Relaxed point defects in ScHf6N8 (Fm-3m)

Each is one defect in a periodic cell, named by the atoms that it adds and removes. Nearby atoms may have rearranged, and its site needn't be the most stable one. Unless it was free, the lattice is the bulk crystal's, which may come from another functional.

O in place of one N atom (Hf36N47OSc6), relaxed in r2SCAN:
90
Lattice="8.9695 -4.4848 4.4848 17.939 0 0 13.4543 -4.4848 17.939" pbc="T T T"
Hf 4.487 -2.242 2.244
N 6.73 -2.241 2.243
Hf 8.971 -2.235 2.238
Hf 13.457 -2.24 2.242
N 15.699 -2.241 2.244
Hf 17.939 -2.246 2.249
N 20.182 -2.232 2.235
N 11.212 -2.249 2.252
O 11.123 -4.483 4.485
N 15.761 -4.484 4.486
Sc 17.936 -4.483 4.486
N 20.12 -4.483 4.486
N 24.752 -4.483 4.485
Sc 26.902 -4.483 4.486
N 8.989 -2.318 4.486
N 17.942 -2.311 4.485
Hf 20.19 -2.257 4.49
Hf 6.727 -2.237 4.486
Hf 11.208 -2.158 4.487
N 13.436 -2.177 4.486
Hf 15.698 -2.244 4.486
N 22.43 -2.174 4.487
Hf 15.698 -4.483 6.727
N 17.942 -4.484 6.658
Hf 20.189 -4.479 6.711
Hf 24.666 -4.483 6.73
N 26.929 -4.483 6.65
N 6.733 -2.24 6.723
Hf 8.973 -2.236 6.734
N 11.213 -2.247 6.723
Hf 13.455 -2.238 6.729
N 15.699 -2.245 6.728
Hf 17.94 -2.244 6.724
N 20.185 -2.238 6.73
Hf 22.43 -2.242 6.729
Hf 11.21 -4.482 6.812
N 13.437 -4.483 6.793
N 22.429 -4.483 6.793
N 11.28 -4.484 8.96
Sc 13.466 -4.481 8.976
N 15.632 -4.482 8.971
N 20.247 -4.494 8.969
Sc 22.432 -4.481 8.969
N 24.604 -4.493 8.962
N 13.46 -2.306 8.972
N 22.424 -2.313 8.971
Hf 24.676 -2.258 8.967
Hf 20.184 -2.247 8.971
N 13.456 -4.482 11.144
N 22.429 -4.482 11.144
Hf 11.214 -4.482 11.208
Hf 15.7 -4.483 11.219
Hf 20.191 -4.479 11.23
Hf 24.674 -4.488 11.193
N 17.94 -4.483 11.285
N 26.915 -4.484 11.278
N 17.945 -6.657 13.454
Hf 20.19 -6.706 13.46
Hf 24.668 -6.721 13.454
N 26.91 -6.657 13.455
N 15.763 -4.482 13.466
Sc 17.948 -4.482 13.453
N 20.119 -4.475 13.464
N 24.734 -4.473 13.456
Sc 26.92 -4.489 13.453
N 29.087 -4.483 13.455
Hf 15.694 -4.485 15.615
N 17.921 -4.484 15.634
N 26.915 -4.484 15.631
Hf 17.94 -6.727 15.695
N 20.184 -6.725 15.702
Hf 22.425 -6.722 15.701
N 24.67 -6.728 15.695
Hf 26.915 -6.726 15.698
N 29.157 -6.721 15.697
Hf 31.397 -6.731 15.693
N 33.637 -6.72 15.704
Hf 20.183 -4.484 15.7
Hf 24.674 -4.487 15.714
Hf 29.15 -4.483 15.694
N 13.474 -4.483 15.775
N 22.427 -4.483 15.768
N 17.922 -6.791 17.94
N 26.914 -6.791 17.939
Hf 33.634 -6.81 17.938
Hf 20.183 -6.724 17.94
N 22.426 -6.656 17.941
Hf 24.673 -6.709 17.936
Hf 29.15 -6.728 17.94
N 31.414 -6.648 17.94

One interstitial H atom (HHf24N32Sc4), relaxed in r2SCAN with the lattice free:
61
Lattice="0 0 -8.9477 8.9945 0 0 8.9945 -8.9945 -8.9477" pbc="T T T"
N 13.501 -6.829 -13.417
Hf 6.767 -6.739 -13.43
N 9.003 -6.677 -13.43
Hf 11.239 -6.739 -13.43
N 9.003 -4.503 -11.252
N 11.257 -6.756 -11.196
N 15.745 -6.756 -11.196
Hf 9.003 -6.714 -11.184
Hf 13.501 -6.644 -11.218
Hf 6.793 -4.503 -11.184
Hf 11.214 -4.503 -11.184
Hf 4.506 -2.362 -11.218
Hf 9.003 -2.292 -11.184
N 4.506 -4.503 -11.137
N 9.003 -6.819 -8.955
Hf 6.757 -6.749 -8.96
Hf 11.249 -6.749 -8.96
N 13.501 -6.687 -8.974
N 6.687 -4.503 -8.955
N 11.32 -4.503 -8.955
N 4.506 -2.319 -8.974
Hf 6.757 -2.257 -8.96
Hf 11.249 -2.257 -8.96
N 9.003 -2.187 -8.955
Sc 4.506 -4.503 -8.938
Sc 0.009 -0.006 -8.938
N 4.506 -4.503 -6.783
N 0.009 -0.006 -6.783
N 11.256 -6.756 -6.72
N 15.745 -6.756 -6.72
Hf 9.003 -6.747 -6.722
Hf 13.501 -6.748 -6.714
Hf 6.76 -4.503 -6.722
N 9.003 -4.503 -6.66
Hf 11.247 -4.503 -6.722
N 2.262 -2.25 -6.72
Hf 4.506 -2.258 -6.714
N 6.751 -2.25 -6.72
Hf 9.003 -2.26 -6.722
Hf 2.254 -0.006 -6.714
Hf 6.759 -0.006 -6.714
N 4.506 -0.006 -6.623
N 6.829 -4.503 -4.482
Sc 9.003 -4.503 -4.498
N 11.177 -4.503 -4.482
Hf 6.767 -2.267 -4.483
N 9.003 -2.329 -4.482
Hf 11.239 -2.267 -4.483
N 4.506 -2.178 -4.469
N 2.334 -0.006 -4.469
Sc 4.506 -0.006 -4.465
N 6.678 -0.006 -4.469
Hf 2.15 -0.006 -2.271
Hf 6.862 -0.006 -2.271
N 2.262 -2.25 -2.248
N 6.75 -2.25 -2.248
N 0.009 -0.006 -2.189
N 4.506 -0.006 -2.21
H 4.506 -0.006 -1.179
N 2.193 -0.006 -0.026
N 6.82 -0.006 -0.026

One interstitial P atom (Hf30N40PSc5), relaxed in r2SCAN with the lattice free:
76
Lattice="8.9911 0.0096 -0.0099 -13.4816 -4.4983 -8.9698 -13.4721 8.9787 -4.4902" pbc="T T T"
N -20.155 4.474 -13.459
N -17.973 4.476 -11.339
Hf -15.721 4.484 -11.256
Hf -15.738 0 -11.196
Hf -11.219 -0.003 -11.212
N -20.219 2.243 -11.205
Hf -17.974 2.237 -11.215
N -15.723 2.245 -11.215
Hf -13.478 2.234 -11.215
Hf -20.223 4.492 -11.232
N -17.974 0.003 -11.145
N -22.472 4.498 -11.131
N -13.486 -2.351 -9.008
Hf -11.246 -2.266 -8.996
N -8.99 -2.183 -8.987
Hf -6.732 -2.231 -8.983
N -15.792 -0.003 -8.962
N -11.174 0.003 -8.985
Sc -8.982 0.008 -8.991
Hf -15.735 2.243 -8.965
N -8.985 2.181 -8.982
N -13.479 2.347 -8.977
Hf -11.22 2.264 -8.977
N -15.664 4.471 -8.985
Sc -13.485 4.484 -8.978
N -11.314 4.515 -8.988
Hf -15.85 6.598 -8.965
Hf -20.109 6.693 -8.967
Hf -8.998 -2.275 -6.847
Hf -4.496 -2.258 -6.783
Hf -11.259 -0.027 -6.843
N -9.002 -0.024 -6.813
Hf -6.712 -0.018 -6.765
N -13.482 4.465 -6.801
N -2.244 -2.253 -6.736
N -6.756 -2.246 -6.72
N -4.469 -0.008 -6.654
Hf -13.475 2.236 -6.74
N -11.23 2.221 -6.726
N -6.738 2.219 -6.728
Hf -8.988 2.251 -6.749
Hf -11.207 4.48 -6.74
N -8.986 4.465 -6.659
Hf -6.763 4.466 -6.712
N -15.726 6.708 -6.719
N -11.253 6.731 -6.741
Hf -8.989 6.684 -6.694
Hf -13.491 6.591 -6.605
N -4.5 -2.198 -4.493
N -6.617 -0.03 -4.471
Sc -4.468 -0.008 -4.492
N -4.469 2.149 -4.489
N -9.003 2.309 -4.461
Hf -6.715 2.259 -4.49
Hf -2.266 2.347 -4.493
Sc -8.985 4.485 -4.478
N -6.806 4.468 -4.479
N -2.181 4.491 -4.49
Hf -11.211 6.711 -4.485
N -8.989 6.653 -4.466
Hf -6.765 6.701 -4.475
N -4.493 6.798 -4.487
N -11.315 8.963 -4.524
Sc -4.495 8.966 -4.508
N -0.074 -2.083 -4.422
N -2.081 -0.078 -4.422
P -0.272 -0.284 -4.218
N -0.074 -0.081 -2.415
N 4.49 -0.003 -2.313
N -2.243 2.235 -2.254
N 2.236 2.233 -2.27
N 0.003 4.499 -2.306
Hf 2.352 -0.011 -2.223
Hf -4.496 2.282 -2.238
Hf -0.006 2.348 -2.228
Hf -2.377 -0.021 -2.118

One interstitial S atom (Hf30N40SSc5), relaxed in r2SCAN with the lattice free:
76
Lattice="8.9991 -0.0126 -0.0009 -13.4914 -4.4948 -8.9989 13.4865 9.0068 -4.5007" pbc="T T T"
Sc 0 4.503 -13.489
N 2.191 4.513 -13.49
Hf 2.253 4.472 -11.299
Hf 6.768 4.487 -11.251
N 9.005 4.49 -11.323
Hf -2.246 -0.001 -11.247
N 0.003 -0.006 -11.177
Hf 2.264 0.019 -11.207
N -2.241 2.25 -11.242
Hf 0.004 2.244 -11.245
N 2.258 2.246 -11.245
Hf 4.513 2.239 -11.243
N 4.507 4.495 -11.186
N -4.495 -2.323 -8.994
Hf -2.251 -2.263 -9.002
N -8.993 -2.182 -8.989
Hf -6.732 -2.246 -8.994
N -2.181 -0.012 -8.972
Sc 0.006 0 -9.005
N 2.2 -0.017 -9.005
N 0.012 2.179 -9.006
Hf 2.255 2.246 -8.996
N 4.514 2.306 -8.997
Hf 6.759 2.253 -9.005
N 11.317 4.433 -8.992
Sc 4.512 4.485 -9
N 6.719 4.466 -9
Hf 11.094 6.527 -8.996
N 13.666 6.537 -9.002
Hf 6.796 6.731 -9.003
N 0.06 0.028 -6.899
N -6.748 -2.261 -6.754
N -2.249 -2.3 -6.762
Hf 0.012 -2.305 -6.78
Hf -4.493 -2.248 -6.787
Hf -2.249 -0.01 -6.775
Hf 2.252 -0.006 -6.761
Hf 4.501 2.248 -6.765
Hf -0.002 2.257 -6.753
N 6.746 2.259 -6.757
N 4.501 4.498 -6.814
Hf 6.778 4.518 -6.782
N 4.513 -0.015 -6.677
N 2.247 2.239 -6.742
N 9.004 4.499 -6.668
Hf 11.251 4.463 -6.69
N 11.238 6.707 -6.726
Hf 13.494 6.708 -6.718
N 15.737 6.745 -6.746
Hf 8.997 6.765 -6.702
N -4.496 -2.181 -4.494
S -0.938 -0.588 -4.497
N 2.317 -0.012 -4.496
Sc 4.475 0.015 -4.495
N 6.553 0.3 -4.493
Hf 2.24 2.236 -4.488
N 4.464 2.203 -4.493
N 8.967 2.329 -4.493
Hf 6.666 2.419 -4.495
Sc 8.998 4.5 -4.488
N 11.175 4.486 -4.488
N 6.814 4.555 -4.5
Hf 11.241 6.736 -4.483
Hf 15.755 6.742 -4.496
N 17.997 6.668 -4.488
N 13.493 6.809 -4.508
N 4.509 -0.01 -2.31
N 8.999 4.5 -2.311
Hf 2.249 -0.009 -2.23
Hf 6.743 -0.022 -2.213
N 11.24 2.237 -2.245
Hf 4.492 2.26 -2.229
N 6.737 2.262 -2.238
Hf 8.993 2.251 -2.238
N 0.055 0.032 -2.093
N 6.816 -0.019 -0.018

One interstitial O atom (Hf30N40OSc5), relaxed in r2SCAN with the lattice free:
76
Lattice="9.0089 -0.0053 -0.0055 -13.5052 -4.4849 -8.9919 13.5108 9.0006 -4.5197" pbc="T T T"
Sc 0 4.497 -13.496
N 6.799 4.511 -13.476
Hf 2.259 0.023 -11.26
N -2.241 2.263 -11.258
Hf 0.017 2.274 -11.256
N 2.253 2.26 -11.265
Hf 4.501 2.268 -11.258
Hf 2.269 4.506 -11.258
Hf 6.763 4.496 -11.274
N 9.009 4.506 -11.316
Hf -2.24 0.027 -11.243
N 0.024 0.012 -11.178
N 4.516 4.513 -11.19
Hf -6.744 -2.257 -8.996
N -4.491 -2.32 -9.011
N -8.975 -2.162 -8.989
Hf -2.232 -2.238 -8.987
N -2.159 0.018 -8.999
Sc 0.023 0.02 -8.995
N 2.201 0.005 -9.029
N 0.009 2.19 -9.017
Hf 2.268 2.264 -9.027
N 4.513 2.321 -9.014
Hf 6.748 2.257 -9.023
Sc 4.51 4.515 -9.014
N 6.686 4.489 -9.008
N 11.341 4.498 -9.016
N 13.529 6.674 -9.015
N -6.736 -2.253 -6.767
Hf -4.462 -2.267 -6.755
N 0.031 0.007 -6.832
Hf 2.302 -0.014 -6.776
Hf 4.506 2.246 -6.792
N 6.746 2.259 -6.777
Hf 8.995 2.287 -6.784
N 4.496 4.487 -6.836
Hf 6.737 4.506 -6.779
Hf 11.254 4.5 -6.784
Hf 9.003 6.727 -6.784
N 11.245 6.737 -6.755
N 15.753 6.771 -6.776
N -2.223 -2.235 -6.742
Hf 0.011 -2.242 -6.739
Hf -2.24 0.019 -6.741
N 4.554 -0.001 -6.725
N 2.249 2.247 -6.746
N 9.009 4.54 -6.732
Hf 13.495 6.737 -6.74
N 2.504 -0.181 -4.692
N 8.824 2.492 -4.691
Hf -6.709 -2.257 -4.527
N -4.455 -2.207 -4.505
Hf -2.243 -2.237 -4.499
N -2.297 0.005 -4.503
Sc 4.533 -0.005 -4.518
N 4.485 2.179 -4.506
Hf 2.248 2.25 -4.504
Hf 6.746 2.286 -4.531
N 6.792 4.545 -4.522
Sc 8.994 4.519 -4.526
N 11.181 4.49 -4.515
Hf 11.232 6.741 -4.498
Hf 15.768 6.736 -4.509
N 18.008 6.699 -4.533
N 13.502 6.794 -4.486
O 1.033 1.026 -3.485
Hf 2.248 0.007 -2.262
N 4.485 0.014 -2.336
N 6.779 2.248 -2.264
Hf 9.031 2.244 -2.264
N 9.013 4.492 -2.339
Hf 6.745 -0.026 -2.231
Hf 4.503 2.263 -2.25
N 11.395 2.377 -2.132
N -0.187 -0.175 -2.013
N 2.18 0.009 -0.009

One interstitial He atom (HeHf30N40Sc5), relaxed in r2SCAN with the lattice free:
76
Lattice="-8.9775 0 0 -13.4662 4.4865 8.9728 13.4662 8.9727 -4.4864" pbc="T T T"
N 4.474 8.987 -2.295
Hf 2.234 4.502 -2.228
N 4.473 4.502 -2.162
Hf 6.714 4.502 -2.229
Hf -0.014 6.745 -2.229
N 2.23 6.744 -2.228
Hf 4.473 6.744 -2.229
N 6.718 6.744 -2.229
Hf 2.233 8.987 -2.228
Hf 6.714 8.987 -2.228
N 8.962 8.986 -2.16
Sc -8.992 0.014 0.016
N -6.813 0.015 0.017
N -2.194 0.015 0.017
N -0.014 2.189 0.015
Hf -6.747 2.258 0.015
N -4.505 2.326 0.014
Hf -2.26 2.258 0.015
Sc -4.503 4.502 0.013
N -2.324 4.501 0.012
N 2.295 4.501 0.013
N -4.502 6.675 0.014
Hf -2.255 6.744 0.014
Hf 2.225 6.744 0.014
N -0.016 6.811 0.014
N -2.194 8.985 0.015
Sc -0.015 8.986 0.014
N 2.165 8.985 0.015
N -0.015 11.143 0.015
N -4.504 4.501 2.17
N -0.014 8.987 2.19
N -11.24 2.258 2.258
Hf -8.993 2.256 2.256
N -6.745 2.257 2.258
Hf -4.502 2.253 2.254
N -8.992 4.501 2.324
Hf -6.757 4.501 2.253
Hf -2.25 4.501 2.253
N -6.744 6.745 2.257
Hf -4.504 6.749 2.254
N -2.263 6.744 2.257
Hf -0.014 6.746 2.256
Hf -6.748 8.988 2.258
N -4.505 8.988 2.326
Hf -2.259 8.988 2.258
Hf -4.501 11.229 2.26
N -2.256 11.231 2.259
Hf -0.017 11.227 2.263
N 2.226 11.231 2.259
Hf -11.228 2.253 4.501
N -8.992 2.324 4.501
Hf -6.756 2.253 4.501
He -13.481 4.501 4.501
N -11.153 4.502 4.501
Sc -8.992 4.501 4.501
N -6.831 4.502 4.502
Hf -11.227 6.749 4.501
N -8.994 6.679 4.501
Hf -6.758 6.749 4.501
N -4.502 6.832 4.502
N -11.302 8.99 4.501
N -6.683 8.99 4.501
Sc -4.504 8.989 4.502
Hf -6.744 11.231 4.502
N -4.505 11.164 4.502
Hf -2.263 11.231 4.502
N -8.991 11.3 4.502
N -17.971 4.501 6.679
Hf -15.735 4.501 6.749
Hf -11.227 4.501 6.749
N -15.721 6.745 6.745
Hf -13.484 6.749 6.749
N -11.241 6.745 6.745
Hf -8.989 6.746 6.746
N -13.48 8.989 6.675
N -13.48 4.502 6.832

One interstitial C atom (CHf30N40Sc5), relaxed in r2SCAN with the lattice free:
76
Lattice="8.9544 -0.0017 -0.0001 -13.4307 -4.5479 -8.9756 13.4299 9.0937 -4.4856" pbc="T T T"
Hf 6.695 4.467 -11.286
N 8.949 4.532 -11.302
Hf 2.231 -0.001 -11.214
N -2.247 2.264 -11.214
Hf 0.001 2.255 -11.213
N 2.219 2.26 -11.213
Hf 4.452 2.253 -11.212
Hf 2.231 4.515 -11.21
N 4.471 4.526 -11.154
N -0.007 -0.015 -11.127
Hf -2.258 0.053 -11.139
N -4.468 -2.368 -8.978
Hf -6.71 -2.291 -8.982
Hf -2.231 -2.277 -8.959
N -8.95 -2.204 -8.96
N -0.009 2.169 -8.957
Hf 6.706 2.231 -8.955
Hf 2.227 2.265 -8.979
N 4.459 2.313 -8.966
N 6.638 4.386 -8.964
Sc 4.47 4.499 -8.977
N 11.24 4.516 -8.981
Hf 6.853 6.493 -8.976
N 13.403 6.64 -8.975
N -2.177 -0.044 -8.944
Sc 0.009 -0.012 -8.948
N 2.169 -0.027 -8.926
N -6.699 -2.384 -6.778
Hf -4.483 -2.306 -6.751
N -0.004 -0.015 -6.762
N 4.464 4.526 -6.802
Hf 11.163 4.592 -6.809
Hf 13.459 6.803 -6.772
N -2.226 -2.299 -6.732
Hf 0.026 -2.315 -6.698
Hf -2.231 -0.014 -6.71
Hf 2.219 -0.022 -6.7
Hf 4.456 2.244 -6.746
N 6.72 2.238 -6.711
N 2.236 2.337 -6.748
Hf 8.975 2.27 -6.689
Hf 6.684 4.482 -6.651
N 8.943 4.542 -6.652
N 15.671 6.709 -6.68
Hf 8.928 6.82 -6.709
N 11.199 6.831 -6.741
N 4.448 -0.016 -6.625
N -4.433 -2.264 -4.49
Hf -2.255 -2.281 -4.5
C 2.055 -0.619 -4.481
N -2.332 -0.01 -4.483
Sc 4.461 -0.019 -4.482
N 2.124 0.628 -4.485
N 4.514 2.229 -4.478
Hf 6.701 2.252 -4.466
N 8.945 2.421 -4.478
Hf 2.375 2.605 -4.475
N 6.764 4.543 -4.471
Sc 8.94 4.57 -4.475
N 11.119 4.675 -4.487
N 17.894 6.75 -4.486
Hf 11.185 6.829 -4.499
Hf 15.656 6.8 -4.472
N 13.42 6.898 -4.496
Sc 13.439 9.08 -4.504
Hf 2.22 -0.019 -2.263
N 4.449 0.001 -2.34
Hf 6.723 -0.016 -2.255
Hf 8.974 2.297 -2.262
N 8.949 4.542 -2.296
N -0.003 0.001 -2.202
Hf 4.474 2.281 -2.214
N 6.726 2.265 -2.236
N 11.204 2.329 -2.207
N 2.169 -0.016 -0.039
N 6.779 0.013 -0.022

One interstitial F atom (FHf30N40Sc5), relaxed in r2SCAN with the lattice free:
76
Lattice="-9.0028 -0.0116 -0.0119 -13.4865 4.4646 8.9697 -13.4985 8.9857 -4.5312" pbc="T T T"
N -20.278 8.966 -4.502
Sc -13.48 8.962 -4.507
Hf -15.731 4.482 -2.278
Hf -11.248 4.481 -2.266
Hf -17.979 6.722 -2.279
N -15.735 6.724 -2.282
Hf -13.498 6.73 -2.275
N -11.241 6.726 -2.274
N -22.487 8.963 -2.344
Hf -20.239 8.957 -2.294
Hf -15.746 8.969 -2.282
N -13.494 4.473 -2.197
N -17.991 8.969 -2.214
N -24.813 8.953 -0.051
Hf -20.272 11.203 -0.071
Hf -11.254 2.228 -0.015
N -8.992 2.16 -0.034
Hf -6.734 2.224 -0.009
N -4.5 2.31 -0.007
N -15.678 4.471 -0.048
Sc -13.499 4.481 -0.017
N -11.32 4.476 -0.024
Hf -20.227 6.71 -0.048
Hf -15.747 6.719 -0.041
N -13.485 6.652 -0.039
N -17.993 6.781 -0.041
N -20.165 8.945 -0.039
Sc -17.988 8.972 -0.041
N -27.001 11.13 -0.048
N -17.974 8.946 2.135
Hf -13.494 2.226 2.237
N -11.259 2.228 2.235
Hf -9.018 2.21 2.225
N -6.75 2.22 2.223
Hf -15.778 4.449 2.206
N -13.509 4.474 2.15
Hf -11.244 4.478 2.23
Hf -22.473 6.737 2.192
N -20.226 6.717 2.196
Hf -17.983 6.708 2.188
N -15.729 6.709 2.223
Hf -24.728 8.95 2.184
N -22.483 8.989 2.24
Hf -20.217 8.967 2.191
N -29.223 11.21 2.186
Hf -26.967 11.19 2.222
N -24.722 11.189 2.206
Hf -22.476 11.184 2.189
N -18.03 4.458 2.254
N -15.986 4.313 4.316
N -22.318 6.95 4.3
Hf -20.22 6.741 4.44
N -24.658 8.933 4.448
Sc -22.464 8.973 4.441
N -20.267 8.991 4.449
N -31.475 11.137 4.433
Hf -29.234 11.184 4.447
Hf -11.242 2.227 4.479
N -9.028 2.267 4.474
Sc -18.017 4.453 4.455
N -11.187 4.473 4.478
N -17.955 6.645 4.462
Hf -15.749 6.724 4.456
N -26.965 11.239 4.474
Hf -24.705 11.186 4.463
F -14.378 5.365 5.37
N -17.954 4.464 6.646
N -22.478 8.932 6.635
Hf -20.219 4.436 6.743
Hf -15.751 4.455 6.73
Hf -22.479 6.717 6.722
N -20.241 6.698 6.703
Hf -17.973 6.716 6.716
N -24.783 6.744 6.75
N -13.314 4.307 6.968
N -15.661 4.46 8.954

One interstitial B atom (BHf30N40Sc5), relaxed in r2SCAN with the lattice free:
76
Lattice="8.9811 0.0173 -0.0171 -13.4632 -4.4975 -8.9454 -13.4457 8.9608 -4.4818" pbc="T T T"
N -24.74 4.441 -13.411
Sc -17.936 4.462 -13.428
N -20.195 2.204 -11.185
N -15.717 2.21 -11.211
Hf -17.953 2.291 -11.201
Hf -13.463 2.271 -11.199
Hf -20.195 4.462 -11.174
N -17.94 4.46 -11.249
Hf -15.693 4.465 -11.183
N -22.432 4.471 -11.116
Hf -11.376 -0.023 -11.044
N -15.802 -0.04 -8.988
Sc -8.986 -0.024 -8.96
N -8.975 2.133 -9.009
Hf -15.717 2.207 -8.966
N -13.462 2.297 -8.953
Hf -11.207 2.255 -8.953
Sc -13.45 4.482 -8.965
N -11.27 4.483 -8.957
N -13.449 6.655 -8.965
Hf -11.213 6.72 -8.959
N -13.476 -2.341 -8.917
Hf -11.26 -2.294 -8.919
Hf -6.711 -2.266 -8.95
N -8.987 -2.191 -8.941
N -11.161 -0.022 -8.941
N -15.637 4.475 -8.949
N -8.983 -0.019 -6.832
Hf -6.724 -0.011 -6.756
Hf -13.473 2.233 -6.793
Hf -8.98 2.23 -6.765
N -13.454 4.464 -6.79
Hf -6.711 4.459 -6.807
Hf -8.984 -2.259 -6.7
N -6.735 -2.254 -6.703
Hf -4.494 -2.261 -6.706
N -2.245 -2.236 -6.7
Hf -11.237 0 -6.708
N -11.236 2.238 -6.696
N -6.731 2.226 -6.719
Hf -11.199 4.464 -6.736
N -15.69 6.684 -6.704
Hf -13.451 6.705 -6.717
N -11.198 6.694 -6.718
Hf -8.947 6.709 -6.723
N -4.496 0.02 -6.628
N -8.931 4.468 -6.632
Hf -2.234 -2.233 -4.467
N -4.493 -2.143 -4.468
N -6.673 -0.027 -4.479
Sc -4.5 -0.016 -4.471
N -2.338 0.034 -4.482
Hf -6.895 2.073 -4.47
Hf -2.173 2.24 -4.477
N -8.997 2.286 -4.477
Sc -8.952 4.469 -4.481
N -2.111 4.475 -4.485
N -8.931 6.615 -4.474
Hf -11.201 6.718 -4.482
Hf -6.708 6.786 -4.482
N -4.473 6.788 -4.477
N -6.653 8.948 -4.484
N -4.593 2.518 -4.382
N -6.455 4.365 -4.375
B -5.101 3.86 -3.872
N -4.594 4.366 -2.526
N 4.48 -0.017 -2.318
N -0.017 4.478 -2.313
Hf -2.221 -0.022 -2.238
N -0.006 -0.025 -2.162
Hf 2.207 -0.031 -2.209
N -2.281 2.229 -2.242
Hf -0.028 2.188 -2.195
N 2.221 2.21 -2.222
Hf -2.174 4.467 -2.248
Hf -4.502 2.069 -2.079

One interstitial Cl atom (ClHf30N40Sc5), relaxed in r2SCAN with the lattice free:
76
Lattice="9.0231 0.022 -0.0216 -13.524 -4.5652 -8.9932 -13.5018 8.9687 -4.449" pbc="T T T"
N -20.238 4.419 -13.411
Sc -18.021 4.431 -13.431
N -18.018 4.432 -11.256
Hf -20.264 -0.071 -11.22
N -18.016 -0.07 -11.163
N -20.277 2.168 -11.214
Hf -18.025 2.166 -11.223
N -15.759 2.179 -11.234
Hf -13.5 2.182 -11.232
N -22.531 4.367 -11.174
Hf -20.255 4.406 -11.224
Hf -15.782 4.408 -11.238
N -13.72 6.361 -9.174
Hf -11.268 -2.283 -8.998
Hf -6.771 -2.277 -8.997
N -9.02 -2.229 -9.022
N -15.841 -0.073 -9.004
N -11.176 -0.054 -8.996
Sc -8.997 -0.046 -8.985
N -8.997 2.124 -8.989
Hf -15.762 2.192 -8.986
N -13.507 2.227 -8.981
Hf -11.241 2.19 -8.985
N -15.739 4.384 -8.97
Sc -13.512 4.399 -8.992
N -11.314 4.452 -8.969
Hf -20.219 6.643 -8.968
Hf -15.795 6.63 -8.982
N -13.514 -2.336 -8.946
Hf -9.03 -2.359 -6.78
Hf -4.503 -2.28 -6.79
N -2.256 -2.296 -6.784
N -8.982 -0.056 -6.824
Hf -6.68 -0.007 -6.778
N -6.728 2.231 -6.76
N -13.504 4.459 -6.79
N -6.768 -2.289 -6.748
Hf -11.253 -0.053 -6.723
N -4.431 -0.028 -6.719
Hf -13.476 2.212 -6.744
N -11.228 2.196 -6.724
Hf -8.99 2.2 -6.726
Hf -11.236 4.454 -6.725
N -8.992 4.458 -6.655
Hf -6.761 4.462 -6.747
N -15.754 6.706 -6.713
Hf -13.522 6.655 -6.669
N -11.237 6.693 -6.703
Hf -9.006 6.709 -6.713
N -6.418 0.174 -4.694
N -4.53 -2.215 -4.497
Sc -4.447 -0.016 -4.505
N -2.285 -0.024 -4.499
N -4.435 2.207 -4.497
Hf -2.231 2.229 -4.489
N -8.976 2.299 -4.477
Hf -6.677 2.261 -4.511
Sc -8.996 4.46 -4.47
N -6.809 4.501 -4.484
N -2.151 4.492 -4.497
N -9.001 6.642 -4.478
Hf -11.245 6.712 -4.471
Hf -6.769 6.724 -4.467
N -4.487 6.798 -4.489
Cl 0.595 -0.607 -3.922
N 4.493 0.006 -2.328
N 2.258 2.255 -2.264
N 0.012 4.511 -2.317
Hf -2.292 0.007 -2.189
Hf 2.305 0.022 -2.229
Hf -4.498 2.272 -2.243
N -2.257 2.263 -2.235
Hf -0.009 2.285 -2.193
Hf -2.258 4.507 -2.247
N -0.216 0.207 -1.926
N 2.18 0.001 -0.018
